Relaxed structures from a DFT study of Al on Hf's site in a stack of amorphous HfO2 between TaN(001) electrodes

They can include metastable forms and reference structures, such as a clean host or a free molecule. Learned potentials proposed many of the starting structures, and made any amorphous part.

A periodic cell (AlHf56N65O114Ta65, net moment 1 μB), relaxed in HSE06:
301
Lattice="11.2093 0 0 0 11.2093 0 0.0931 0.4669 27.5963" pbc="T T T"
Ta 7.071 1.614 0.019
Ta 8.621 4.029 0.032
Ta 3.06 0.753 0.123
Ta 4.731 3.143 0.14
N 11.02 4.534 0.093
Ta 6.371 5.644 0.097
N 8.449 6.29 0.078
Ta 10.561 6.935 0.115
Ta 8.242 8.547 0.06
Ta 0.973 9.373 0.079
Ta 9.794 10.924 0.087
N 0.745 0.283 0.189
N 9.341 1.955 0.227
Ta 2.015 4.892 0.222
N 5.821 8.064 0.159
Ta 5.414 10.435 0.188
N 7.624 10.652 0.187
Ta 0.405 2.406 0.259
Ta 3.624 7.533 0.265
N 3.308 9.797 0.275
Ta 2.344 2.939 2.148
N 8.898 4.221 2.114
Ta 3.997 5.512 2.111
N 7.989 8.349 2.08
Ta 5.025 1.186 2.179
Ta 6.75 3.687 2.192
N 6.214 5.858 2.201
Ta 1.681 7.208 2.188
Ta 10.141 8.909 2.15
N 1.193 9.275 2.25
N 2.784 0.834 2.251
Ta 9.179 2.138 2.319
N 4.54 3.353 2.301
Ta 8.41 6.27 2.271
N 10.638 6.741 2.281
N 5.517 10.209 2.278
N 9.707 11.152 2.284
Ta 0.669 0.146 2.431
N 7.167 1.486 2.42
N 0.205 2.367 2.37
N 1.855 5.07 2.443
N 3.769 7.721 2.447
Ta 7.661 10.483 2.401
Ta 10.961 4.564 2.492
Ta 5.903 8.03 2.451
Ta 3.339 9.914 2.452
N 4.227 5.352 4.327
Ta 7.975 8.52 4.291
Ta 2.889 0.579 4.406
N 4.96 1.165 4.427
N 6.776 3.828 4.372
Ta 8.983 4.156 4.39
Ta 6.293 6.028 4.387
Ta 10.543 6.624 4.441
N 1.54 7.241 4.433
N 9.287 1.9 4.502
Ta 0.197 2.611 4.458
N 2.398 2.899 4.501
N 10.154 8.815 4.479
Ta 1.058 9.454 4.477
Ta 5.402 10.221 4.468
Ta 9.92 10.986 4.479
N 0.764 0.482 4.61
Ta 4.676 3.284 4.64
Ta 2.101 5.121 4.614
N 8.43 6.331 4.589
Ta 3.803 7.487 4.587
N 3.25 9.624 4.643
N 7.627 10.67 4.645
Ta 7.086 1.597 4.681
N 11.145 4.661 4.744
N 5.843 8.143 4.722
N 8.044 8.427 6.345
N 2.971 0.834 6.568
N 0.168 2.35 6.633
Ta 6.745 3.616 6.634
N 8.8 4.27 6.609
Ta 4.031 5.585 6.611
N 6.293 5.817 6.63
N 1.007 9.194 6.599
Ta 5.085 1.271 6.714
Ta 9.221 2.103 6.675
N 4.454 3.434 6.73
N 1.894 4.882 6.692
N 10.668 6.737 6.66
Ta 1.666 7.061 6.696
N 3.727 7.799 6.743
N 5.401 10.257 6.695
N 9.783 11.076 6.672
Ta 0.854 0.22 6.795
N 7.253 1.329 6.805
Ta 3.138 9.908 6.774
Ta 2.296 2.796 6.912
Ta 5.978 8.049 6.869
Ta 10.053 8.871 6.944
Ta 10.938 4.533 6.973
Ta 8.434 6.435 6.96
Ta 7.633 10.396 7.013
Ta 2.825 0.748 8.809
N 9.302 1.981 8.832
Ta 4.738 3.22 8.788
N 6.824 3.819 8.824
Ta 2.017 5.178 8.8
N 4.156 5.474 8.828
N 1.631 7.247 8.822
Ta 1.019 9.334 8.785
Ta 9.851 11.031 8.844
N 4.994 1.027 8.932
Ta 7.055 1.721 8.867
Ta 0.248 2.534 8.853
Ta 9.061 4.151 8.905
Ta 6.285 6.002 8.852
Ta 10.58 6.805 8.886
Ta 3.983 7.654 8.871
Ta 5.497 10.028 8.897
N 0.689 0.36 8.984
N 3.236 9.754 8.973
N 2.497 2.958 9.123
N 11.174 4.723 9.229
N 8.47 6.271 9.22
Ta 8.048 8.472 9.219
N 7.628 10.713 9.152
N 10.142 8.896 9.279
N 5.997 8.031 9.692
O 1.132 9.302 10.83
O 6.923 1.461 10.865
O 2.008 5.121 10.938
O 3.066 0.806 10.952
O 0.345 2.59 11
O 4.648 3.119 11.043
O 9.194 4.193 10.967
O 6.427 5.737 10.995
O 3.704 7.689 10.968
O 5.055 10.165 10.998
O 9.795 11.213 10.998
O 10.511 6.802 11.051
Hf 2.495 2.933 11.317
Hf 7.843 10.806 11.286
Hf 3.022 9.729 11.431
Hf 8.419 6.026 11.473
Hf 11.13 4.705 11.606
Hf 10.501 8.99 11.57
Hf 5.087 1.019 11.669
Hf 5.744 7.617 11.739
Hf 2.797 6.361 12.491
Hf 10.877 1.318 12.563
Hf 5.403 4.184 12.816
O 4.737 6.097 12.759
O 7.516 7.312 12.846
O 0.06 10.545 12.823
O 6.463 11.179 12.758
O 2.454 8.313 12.904
O 1.785 1.853 13.031
O 3.169 4.195 13.019
O 9.671 5.465 13.097
O 7.339 4.223 13.193
O 8.685 9.991 13.227
O 3.35 10.673 13.21
O 8.985 1.681 13.264
O 0.999 5.66 13.27
O 5.013 2.175 13.406
O 10.893 3.335 13.434
O 10.609 8.136 13.492
O 5.297 8.529 13.609
Hf 1.608 3.71 14.187
Hf 8.977 3.695 14.175
Hf 7.638 0.418 14.296
Hf 7.246 8.339 14.547
Hf 10.881 6.453 14.633
Hf 3.509 8.774 14.576
Hf 10.456 9.907 14.587
Hf 2.355 0.556 14.65
O 0.212 0.922 14.684
O 3.012 6.876 14.948
O 5.257 4.287 15.003
O 1.646 9.824 15.048
O 7 1.989 15.305
O 2.824 2.551 15.325
O 6.559 10.101 15.325
O 4.234 0.376 15.474
Hf 4.876 2.34 15.52
O 9.543 5.231 15.588
O 9.089 11.277 15.606
O 0.926 4.969 15.746
O 8.984 8.662 15.684
O 6.695 6.939 15.756
O 9.416 2.712 16.049
O 0.598 7.587 16.057
Hf 10.92 1.241 16.612
Hf 5.939 5.368 16.569
O 10.85 10.23 16.616
O 3.657 9.283 16.664
Hf 2.202 6.22 16.828
O 1.685 0.486 16.992
Hf 1.323 9.301 17.049
Hf 5.409 10.622 16.963
O 7.209 3.886 17.22
O 4.187 5.975 17.203
O 5.654 1.465 17.257
Hf 7.795 1.848 17.316
Hf 10.298 4.366 17.334
O 0.405 2.901 17.384
Hf 8.996 9.787 17.444
O 7.342 10.954 17.651
O 9.533 0.661 18.044
O 4.636 3.544 18.092
O 2.222 7.774 18.083
O 5.626 9.063 18.376
O 8.895 5.536 18.487
O 0.086 5.898 18.486
O 4.039 11.261 18.534
O 2.382 5.034 18.603
O 8.223 8.294 18.64
O 10.838 8.721 18.614
Al 2.215 0.702 18.713
O 9.272 3.073 18.684
O 6.253 5.819 18.774
Hf 3.698 8.979 18.901
O 1.894 10.11 19.002
Hf 4.918 1.863 19.215
O 6.977 2.245 19.288
Hf 7.558 4.271 19.278
Hf 4.277 5.134 19.263
Hf 9.739 7.122 19.403
O 0.679 1.197 19.618
O 4.251 7.216 19.628
Hf 6.46 7.734 19.727
Hf 9.902 1.449 19.921
O 2.963 1.875 19.94
Hf 1.285 5.587 20.178
O 10.182 10.656 20.328
Hf 0.644 9.529 20.487
O 5.355 3.765 20.732
O 8.014 6.769 20.804
O 0.711 3.825 20.93
O 1.626 7.629 20.875
O 8.318 0.741 21.003
O 5.481 0.852 20.963
O 4.069 9.299 20.984
O 6.997 9.344 21.035
O 8.305 3.625 21.08
O 3.194 5.373 21.107
O 10.592 5.953 21.056
O 10.186 8.46 21.154
Hf 1.501 1.919 21.452
O 5.609 6.888 21.503
Hf 8.8 10.078 21.685
Hf 6.98 2.002 21.765
O 10.603 1.996 21.808
Hf 3.547 7.428 21.84
O 1.525 10.842 21.797
Hf 10.039 4.139 22.026
Hf 5.481 10.335 22.101
Hf 4.49 4.27 22.621
O 2.852 2.97 22.703
Hf 7.184 6.896 22.718
Hf 10.399 7.249 22.785
O 6.802 11.488 23.111
O 9.092 5.734 23.16
O 8.674 8.433 23.203
O 9.697 11.031 23.23
O 5.781 2.673 23.333
O 8.666 2.745 23.393
O 6.434 5.096 23.384
O 3.893 6.112 23.41
O 2.587 8.599 23.352
O 5.892 8.569 23.443
O 4.112 11.1 23.418
O 0.717 6.288 23.643
O 1.141 1.28 23.663
O 11.116 3.725 23.653
Hf 2.227 10.606 23.796
O 11.191 8.821 23.892
Hf 10.304 1.659 24.004
Hf 2.273 2.778 24.741
Hf 7.411 3.808 24.713
Hf 5.373 1.12 24.809
O 4.031 3.88 24.79
Hf 9.585 9.72 24.85
Hf 1.519 7.772 25.028
Hf 11.108 5.022 25.283
O 3.105 1.139 25.386
Hf 4.183 5.83 25.437
O 7.187 1.923 25.503
Hf 5.844 8.602 25.462
O 9.91 0.477 25.619
O 9.143 4.472 25.607
O 6.128 6.581 25.6
O 1.63 9.802 25.594
O 2.01 5.575 25.679
O 10.806 6.994 25.72
O 3.745 7.878 25.669
O 7.852 9.011 25.651
O 5.519 10.557 25.732
O 0.496 2.962 25.78
N 6.657 4.17 26.689
N 10.345 9.384 26.762
N 5.087 1.676 26.852
N 2.648 3.304 27.432
N 4.266 5.8 27.548
N 1.617 7.618 27.536

A periodic cell (AlHf56N65O114Ta65, net moment 1 μB), relaxed in HSE06:
301
Lattice="11.2093 0 0 0 11.2093 0 0.0931 0.4669 27.5963" pbc="T T T"
Ta 7.07 1.636 0.033
Ta 8.621 4.051 0.041
Ta 3.058 0.779 0.124
N 11.01 4.561 0.102
Ta 6.37 5.671 0.112
N 8.449 6.308 0.078
Ta 10.556 6.948 0.118
Ta 8.236 8.565 0.06
Ta 0.97 9.394 0.081
Ta 9.795 10.939 0.079
N 0.74 0.305 0.192
N 9.341 1.974 0.229
Ta 4.737 3.157 0.165
Ta 2.009 4.912 0.23
N 5.818 8.082 0.168
Ta 5.408 10.459 0.195
N 7.627 10.675 0.193
Ta 0.409 2.435 0.263
Ta 3.632 7.545 0.267
N 3.305 9.817 0.276
N 8.887 4.244 2.127
Ta 4.001 5.533 2.127
N 7.965 8.374 2.077
Ta 10.133 8.925 2.15
N 2.769 0.857 2.24
Ta 5.008 1.181 2.223
Ta 2.342 2.965 2.161
Ta 6.754 3.702 2.205
N 6.225 5.884 2.229
Ta 1.694 7.218 2.198
N 1.183 9.29 2.25
Ta 9.2 2.155 2.323
N 4.534 3.369 2.307
Ta 8.427 6.309 2.273
N 10.653 6.762 2.283
N 5.529 10.225 2.272
N 9.722 11.162 2.29
Ta 0.676 0.166 2.436
N 7.179 1.49 2.422
N 0.211 2.385 2.377
N 1.852 5.089 2.44
N 3.763 7.746 2.45
Ta 3.339 9.936 2.44
Ta 7.68 10.499 2.396
Ta 10.953 4.584 2.491
Ta 5.88 8.063 2.457
N 4.232 5.347 4.336
Ta 7.981 8.511 4.29
Ta 2.859 0.584 4.392
N 6.819 3.899 4.375
Ta 9 4.168 4.398
Ta 6.293 6.043 4.412
Ta 10.552 6.636 4.437
N 1.551 7.255 4.435
Ta 5.433 10.16 4.445
N 4.941 1.095 4.519
N 9.281 1.914 4.503
Ta 0.214 2.634 4.459
N 2.411 2.909 4.501
N 10.159 8.838 4.472
Ta 1.078 9.467 4.478
Ta 9.918 11.003 4.493
N 0.746 0.502 4.612
Ta 7.036 1.66 4.649
Ta 4.744 3.258 4.577
Ta 2.099 5.123 4.603
N 8.44 6.339 4.597
Ta 3.819 7.505 4.59
N 3.273 9.647 4.643
N 7.621 10.684 4.632
N 11.152 4.679 4.746
N 5.87 8.128 4.743
N 8.037 8.445 6.344
N 2.937 0.841 6.562
N 0.169 2.38 6.637
Ta 6.783 3.625 6.603
N 8.822 4.297 6.619
Ta 4.036 5.584 6.604
N 6.3 5.831 6.64
N 1.01 9.202 6.6
Ta 9.202 2.118 6.674
N 4.491 3.417 6.676
N 1.898 4.895 6.684
N 10.676 6.759 6.662
Ta 1.681 7.063 6.691
N 3.738 7.802 6.747
N 5.407 10.249 6.711
N 9.78 11.092 6.667
Ta 0.851 0.225 6.784
Ta 5.037 1.242 6.846
N 7.214 1.346 6.765
Ta 3.149 9.919 6.782
Ta 2.318 2.818 6.891
Ta 5.982 8.06 6.897
Ta 10.043 8.883 6.94
Ta 10.943 4.568 6.975
Ta 8.439 6.456 6.965
Ta 7.639 10.418 7.004
Ta 2.881 0.744 8.821
N 9.312 1.998 8.809
Ta 0.261 2.541 8.841
Ta 4.736 3.198 8.786
N 6.823 3.811 8.802
Ta 2.017 5.16 8.798
N 4.153 5.469 8.817
N 1.628 7.245 8.803
Ta 1.027 9.374 8.777
Ta 9.878 11.018 8.835
Ta 7.065 1.722 8.861
Ta 9.073 4.168 8.905
Ta 6.28 6 8.854
Ta 10.589 6.759 8.887
Ta 3.972 7.648 8.878
Ta 5.503 10.007 8.93
N 0.728 0.391 8.961
N 3.244 9.749 8.977
N 5.03 0.99 9.091
N 2.509 2.941 9.12
N 7.648 10.725 9.131
N 11.182 4.699 9.234
N 8.462 6.277 9.233
Ta 8.064 8.477 9.216
N 10.169 8.858 9.252
N 6.003 8.014 9.706
O 1.127 9.282 10.812
O 7.018 1.503 10.862
O 2.001 5.103 10.938
O 3.056 0.792 10.975
O 0.362 2.58 10.995
O 4.652 3.13 11.016
O 9.197 4.186 10.967
O 6.407 5.723 11.003
O 3.684 7.665 10.976
O 5.006 10.098 11.028
O 9.869 11.232 10.972
O 10.512 6.777 11.056
Hf 2.505 2.907 11.323
Hf 7.919 10.835 11.258
Hf 5.14 1.002 11.543
Hf 8.4 6.002 11.488
Hf 2.991 9.715 11.464
Hf 11.13 4.687 11.613
Hf 10.503 8.956 11.559
Hf 5.715 7.63 11.752
Hf 10.887 1.288 12.542
Hf 2.79 6.337 12.488
O 6.487 11.159 12.682
Hf 5.413 4.185 12.762
O 4.731 6.092 12.767
O 7.5 7.327 12.84
O 0.092 10.506 12.809
O 2.406 8.271 12.914
O 1.784 1.84 13.044
O 3.181 4.171 13.007
O 9.665 5.447 13.107
O 8.996 1.669 13.232
O 7.35 4.238 13.153
O 8.742 10.015 13.191
O 5.044 2.142 13.325
O 0.999 5.631 13.287
O 3.274 10.612 13.25
O 10.892 3.319 13.424
O 10.606 8.102 13.491
O 5.258 8.506 13.646
Hf 7.644 0.373 14.249
Hf 1.613 3.695 14.176
Hf 8.972 3.673 14.154
O 0.179 0.888 14.648
Hf 10.874 6.428 14.649
Hf 7.212 8.292 14.573
Hf 3.454 8.752 14.593
Hf 10.481 9.865 14.571
Hf 2.325 0.536 14.667
O 5.262 4.249 14.97
O 2.977 6.838 14.968
O 1.596 9.819 15.095
O 7.053 1.994 15.239
O 2.843 2.544 15.32
O 6.587 10.095 15.276
O 4.212 0.329 15.446
Hf 4.904 2.278 15.397
O 9.516 5.225 15.606
O 9.081 11.298 15.61
O 8.969 8.659 15.672
O 0.882 4.896 15.776
O 6.672 6.883 15.76
O 9.497 2.719 16.032
O 0.565 7.553 16.073
Hf 10.812 1.171 16.539
Hf 5.906 5.306 16.565
O 10.837 10.233 16.609
O 3.614 9.279 16.658
Hf 2.182 6.185 16.84
O 1.61 0.635 16.994
Hf 5.398 10.568 16.951
Hf 1.304 9.283 17.121
O 5.634 1.448 17.168
O 7.233 3.861 17.184
O 4.162 5.914 17.214
Hf 7.768 1.802 17.274
Hf 10.27 4.377 17.346
Hf 8.985 9.762 17.448
O 0.484 2.836 17.508
O 7.327 10.911 17.63
O 9.498 0.643 18.064
O 4.754 3.541 18.145
O 2.23 7.721 18.077
O 5.639 8.887 18.262
Al 1.65 1.785 18.392
O 8.898 5.491 18.506
O 0.094 5.873 18.474
O 9.245 3.042 18.596
O 2.376 4.96 18.618
O 8.231 8.276 18.649
O 10.817 8.718 18.587
O 4.35 11.067 18.643
O 6.26 5.798 18.771
Hf 3.708 8.996 18.903
O 1.902 10.045 18.972
Hf 4.875 1.732 19.167
O 6.974 2.155 19.235
Hf 7.502 4.196 19.239
Hf 4.284 5.111 19.274
Hf 9.736 7.106 19.406
O 0.523 1.345 19.672
O 2.869 2.092 19.671
O 4.233 7.197 19.651
Hf 6.45 7.706 19.712
Hf 9.709 1.495 19.971
Hf 1.296 5.59 20.187
O 10.174 10.703 20.338
Hf 0.669 9.581 20.428
O 5.499 3.796 20.805
O 8.028 6.771 20.811
O 1.623 7.62 20.881
O 5.386 0.916 21.011
O 8.417 3.476 20.975
O 0.7 3.843 20.96
O 10.597 5.955 21.044
O 4.078 9.287 21.001
O 6.982 9.35 21.031
O 8.212 0.693 21.067
O 3.205 5.341 21.117
O 10.205 8.466 21.121
Hf 1.45 1.885 21.444
O 5.614 6.883 21.511
Hf 8.81 10.037 21.666
Hf 6.912 2.035 21.801
O 10.578 1.985 21.838
Hf 3.548 7.428 21.828
O 1.537 10.895 21.767
Hf 10.045 4.145 22.032
Hf 5.468 10.343 22.105
Hf 4.486 4.288 22.63
O 2.854 2.926 22.656
Hf 7.19 6.901 22.713
Hf 10.419 7.26 22.758
O 9.11 5.739 23.142
O 8.69 8.428 23.191
O 9.645 11.026 23.23
O 6.712 11.543 23.167
O 2.573 8.604 23.347
O 5.758 2.708 23.383
O 8.631 2.776 23.384
O 6.444 5.111 23.403
O 3.898 6.133 23.415
O 5.905 8.589 23.446
O 4.089 11.075 23.439
O 0.713 6.285 23.643
O 1.102 1.268 23.67
O 11.109 3.714 23.664
Hf 2.204 10.598 23.788
O 11.198 8.837 23.876
Hf 10.257 1.653 23.985
Hf 2.249 2.772 24.693
Hf 7.399 3.822 24.74
Hf 5.359 1.121 24.81
O 3.97 3.912 24.761
Hf 9.586 9.713 24.849
Hf 1.521 7.777 25.027
Hf 11.104 5.038 25.284
O 3.1 1.166 25.389
Hf 4.175 5.844 25.445
O 7.188 1.937 25.522
Hf 5.839 8.616 25.458
O 9.908 0.478 25.614
O 9.138 4.493 25.613
O 6.121 6.599 25.618
O 7.85 9.02 25.648
O 1.623 9.808 25.598
O 2.003 5.623 25.695
O 10.807 7.016 25.721
O 3.742 7.892 25.671
O 0.527 3.011 25.797
O 5.515 10.567 25.753
N 6.641 4.191 26.708
N 10.343 9.396 26.767
N 5.086 1.703 26.859
N 2.659 3.329 27.472
N 4.264 5.814 27.558
N 1.614 7.643 27.556

A periodic cell (Hf57N65O114Ta65), relaxed in HSE06:
301
Lattice="11.2093 0 0 0 11.2093 0 0.0931 0.4669 27.5963" pbc="T T T"
Ta 7.063 1.625 0.049
Ta 8.614 4.039 0.049
Ta 3.054 0.742 0.128
N 10.997 4.544 0.09
Ta 6.369 5.661 0.121
N 8.44 6.298 0.07
Ta 10.539 6.94 0.118
Ta 8.226 8.554 0.058
Ta 0.961 9.377 0.089
Ta 9.784 10.927 0.09
N 0.729 0.285 0.194
N 9.327 1.963 0.234
Ta 4.729 3.146 0.155
Ta 1.998 4.882 0.212
N 5.815 8.07 0.166
Ta 5.404 10.437 0.199
N 7.618 10.667 0.192
Ta 0.382 2.407 0.256
Ta 3.616 7.541 0.269
N 3.295 9.795 0.274
Ta 2.341 2.939 2.127
N 8.876 4.236 2.135
Ta 3.981 5.513 2.125
N 7.947 8.366 2.071
N 2.753 0.833 2.24
Ta 4.992 1.157 2.221
Ta 6.745 3.686 2.204
N 6.217 5.868 2.237
Ta 1.686 7.201 2.18
Ta 10.121 8.903 2.156
Ta 9.195 2.141 2.334
N 4.529 3.346 2.3
Ta 8.425 6.306 2.266
N 10.65 6.741 2.275
N 1.175 9.269 2.254
N 5.524 10.206 2.273
N 9.709 11.146 2.292
Ta 0.662 0.145 2.435
N 7.169 1.471 2.42
N 0.211 2.369 2.375
N 1.837 5.062 2.42
N 3.757 7.723 2.45
Ta 3.332 9.912 2.437
Ta 7.675 10.482 2.393
Ta 10.945 4.564 2.488
Ta 5.873 8.047 2.465
N 4.217 5.317 4.329
Ta 7.972 8.478 4.29
Ta 2.848 0.559 4.386
N 6.804 3.874 4.379
Ta 8.994 4.138 4.395
Ta 6.273 6.014 4.419
Ta 10.544 6.609 4.428
N 1.546 7.228 4.421
Ta 5.425 10.124 4.445
N 4.935 1.059 4.513
N 9.276 1.887 4.503
Ta 0.208 2.607 4.463
N 2.408 2.878 4.465
N 10.151 8.811 4.472
Ta 1.068 9.442 4.474
Ta 9.909 10.978 4.492
N 0.736 0.472 4.615
Ta 7.027 1.636 4.64
Ta 4.728 3.221 4.564
Ta 2.083 5.092 4.59
N 8.427 6.307 4.593
Ta 3.814 7.481 4.587
N 3.262 9.622 4.64
N 7.611 10.654 4.624
N 11.14 4.652 4.742
N 5.866 8.097 4.749
N 8.031 8.408 6.346
N 2.936 0.812 6.556
N 0.159 2.372 6.642
Ta 6.801 3.593 6.607
N 8.836 4.264 6.626
Ta 4.027 5.556 6.597
N 6.291 5.796 6.636
N 1.008 9.19 6.609
Ta 9.171 2.078 6.668
N 4.508 3.388 6.664
N 1.893 4.864 6.664
N 10.662 6.741 6.66
Ta 1.669 7.031 6.676
N 3.726 7.773 6.733
N 5.401 10.215 6.698
N 9.775 11.068 6.667
Ta 0.847 0.22 6.795
Ta 5.026 1.213 6.833
N 7.191 1.311 6.755
Ta 3.155 9.895 6.783
Ta 2.324 2.791 6.873
Ta 5.978 8.023 6.896
Ta 10.033 8.862 6.943
Ta 10.946 4.563 6.978
Ta 8.428 6.421 6.969
Ta 7.627 10.384 6.996
Ta 2.866 0.704 8.822
N 9.302 1.976 8.795
Ta 0.253 2.502 8.841
Ta 4.714 3.166 8.783
N 6.817 3.777 8.8
Ta 1.994 5.12 8.785
N 4.139 5.434 8.803
Ta 6.272 5.954 8.846
N 1.611 7.211 8.781
Ta 1.007 9.374 8.78
Ta 9.873 10.984 8.839
Ta 7.057 1.692 8.853
Ta 9.065 4.149 8.927
Ta 10.585 6.675 8.898
Ta 3.963 7.612 8.86
Ta 5.499 9.976 8.915
N 0.715 0.372 8.985
N 3.238 9.712 8.975
N 5.016 0.955 9.069
N 2.494 2.899 9.104
N 7.641 10.685 9.126
N 11.175 4.633 9.237
Ta 8.05 8.436 9.212
N 10.163 8.795 9.234
N 8.445 6.247 9.254
N 5.996 7.967 9.675
O 6.999 1.461 10.846
O 1.148 9.205 10.808
O 2.006 5.098 10.898
O 3.699 7.636 10.942
O 3.056 0.729 10.962
O 0.326 2.517 10.978
O 4.66 3.111 10.988
O 9.188 4.116 10.969
O 6.379 5.677 11.014
O 5.047 10.06 11.017
O 9.806 11.204 10.968
O 10.507 6.741 11.061
Hf 7.87 10.787 11.257
Hf 2.449 2.926 11.354
Hf 3.017 9.683 11.438
Hf 5.113 1.003 11.532
Hf 8.397 5.907 11.528
Hf 10.516 8.873 11.512
Hf 11.171 4.606 11.674
Hf 5.742 7.63 11.737
Hf 2.8 6.296 12.406
Hf 10.859 1.252 12.516
Hf 5.425 4.219 12.684
O 11.249 10.446 12.749
O 6.453 11.168 12.697
O 4.732 6.125 12.783
O 7.504 7.297 12.852
O 2.47 8.216 12.909
O 1.774 1.787 13.033
O 3.24 4.175 12.989
O 7.373 4.289 13.11
O 9.685 5.413 13.134
O 8.97 1.643 13.22
O 3.305 10.58 13.225
O 5.086 2.174 13.299
O 1.038 5.641 13.324
O 8.663 10.008 13.263
O 10.857 3.267 13.466
O 10.574 8.073 13.494
O 5.291 8.531 13.624
Hf 1.614 3.681 14.111
Hf 7.608 0.421 14.244
Hf 8.95 3.651 14.176
Hf 7.206 8.34 14.546
Hf 10.432 9.847 14.523
Hf 2.324 0.497 14.61
O 0.123 0.786 14.586
Hf 3.481 8.732 14.587
Hf 10.885 6.406 14.652
O 5.282 4.297 14.972
O 1.592 9.71 14.994
O 2.997 6.894 15.12
O 7.121 2.121 15.188
Hf 4.898 2.33 15.338
O 2.853 2.506 15.284
O 6.554 10.136 15.329
O 4.249 0.364 15.396
O 9.56 5.19 15.628
O 8.932 8.701 15.681
O 8.992 11.368 15.684
O 0.91 4.875 15.845
O 6.657 6.955 15.778
O 9.561 2.727 16.067
O 0.537 7.535 16.105
Hf 10.824 1.144 16.492
Hf 5.919 5.357 16.553
O 10.791 10.212 16.568
O 1.643 0.374 16.703
O 3.627 9.363 16.692
Hf 2.182 6.208 16.903
Hf 5.378 10.687 16.933
Hf 1.293 9.291 17.016
O 5.696 1.548 17.129
Hf 7.812 1.845 17.226
O 7.255 3.91 17.197
Hf 10.443 4.359 17.322
O 4.189 5.941 17.263
Hf 8.941 9.82 17.432
O 0.637 2.613 17.511
O 7.307 10.997 17.683
O 9.553 0.678 18.083
O 2.22 7.821 18.102
O 4.666 3.561 18.195
O 8.994 5.565 18.39
O 5.589 9.159 18.404
Hf 2.037 1.256 18.494
O 0.179 5.894 18.488
O 4.036 11.459 18.483
O 8.216 8.314 18.628
O 10.838 8.755 18.608
O 9.416 3.134 18.653
O 2.425 5.011 18.685
O 6.302 5.838 18.782
Hf 3.663 9.066 18.911
O 1.838 10.267 18.927
Hf 5.031 1.905 19.248
O 7.088 2.255 19.202
Hf 7.658 4.306 19.199
Hf 4.333 5.177 19.321
Hf 9.764 7.157 19.375
O 4.258 7.286 19.611
Hf 6.453 7.782 19.706
O 0.608 1.319 19.811
Hf 9.761 1.533 19.985
O 3.024 2.116 20.068
Hf 1.331 5.64 20.233
O 10.188 10.736 20.354
Hf 0.66 9.624 20.464
O 5.461 3.762 20.816
O 8.036 6.786 20.763
O 1.666 7.697 20.877
O 5.524 0.902 20.995
O 8.411 3.552 20.998
O 0.744 3.897 21.026
O 10.607 6.006 21.028
O 4.068 9.37 20.992
O 8.259 0.75 21.067
O 3.243 5.423 21.147
O 10.22 8.514 21.139
O 7.009 9.362 21.052
O 5.623 6.911 21.476
Hf 1.492 1.995 21.598
Hf 8.825 10.093 21.697
O 1.532 10.895 21.828
Hf 6.989 2.082 21.863
O 10.577 2.054 21.868
Hf 3.578 7.492 21.865
Hf 10.052 4.198 22.032
Hf 5.498 10.38 22.119
Hf 4.506 4.307 22.665
Hf 7.205 6.922 22.686
O 2.846 3.047 22.825
Hf 10.421 7.299 22.771
O 9.098 5.788 23.123
O 8.683 8.463 23.19
O 9.684 11.069 23.246
O 6.769 11.536 23.189
O 5.762 2.708 23.397
O 8.6 2.777 23.395
O 6.464 5.125 23.372
O 3.922 6.154 23.434
O 2.596 8.637 23.369
O 5.879 8.582 23.435
O 4.109 11.131 23.422
O 0.72 6.321 23.629
O 1.133 1.337 23.708
O 11.055 3.767 23.682
Hf 2.226 10.644 23.823
O 11.193 8.859 23.897
Hf 10.281 1.716 24.036
Hf 5.38 1.121 24.83
Hf 7.376 3.839 24.761
Hf 2.302 2.824 24.866
O 4.08 3.914 24.867
Hf 9.581 9.748 24.86
Hf 1.512 7.799 25.034
Hf 11.088 5.049 25.302
O 3.1 1.129 25.408
O 7.191 1.943 25.534
Hf 4.172 5.864 25.466
Hf 5.843 8.607 25.463
O 9.9 0.495 25.631
O 9.117 4.5 25.611
O 6.122 6.585 25.617
O 7.845 9.024 25.642
O 1.618 9.819 25.609
O 1.992 5.555 25.666
O 10.799 7.018 25.712
O 3.732 7.903 25.677
O 5.501 10.553 25.747
O 0.449 2.964 25.783
N 6.645 4.179 26.732
N 10.336 9.392 26.768
N 5.086 1.685 26.867
N 2.635 3.292 27.389
N 1.604 7.613 27.533
N 4.255 5.807 27.567
